Relaxed structures: Au4Al with Fe on 1 of 16 Au sites and Sn on 1 of 4 Al sites

The cell and atoms relaxed within their starting symmetry. The learned potential PET-MAD chose the sites of any additives.

The crystal (Al3Au15FeSn), relaxed in r2SCAN:
20
Lattice="7.0015 0.0219 0.0161 0.0218 6.9812 0.0029 0.0162 0.0028 7.0534" pbc="T T T"
Au 0.41 0.494 0.299
Au 6.009 4.874 0.337
Au 1.345 3.128 1.013
Al 5.708 2.261 1.327
Au 3.286 0.986 1.425
Au 3.933 4.44 2.209
Sn 1.328 5.667 2.202
Au 5.649 6.772 2.553
Fe 6.616 3.875 3.126
Au 0.91 1.44 3.35
Au 4.619 2.155 3.774
Au 3.122 6.645 4.042
Au 2.17 3.711 4.476
Al 4.774 4.774 4.828
Au 0.132 5.834 4.927
Au 6.747 2.699 5.628
Al 2.216 1.352 5.755
Au 4.895 0.297 6.118
Au 3.942 3.059 6.634
Au 2.583 5.597 6.7
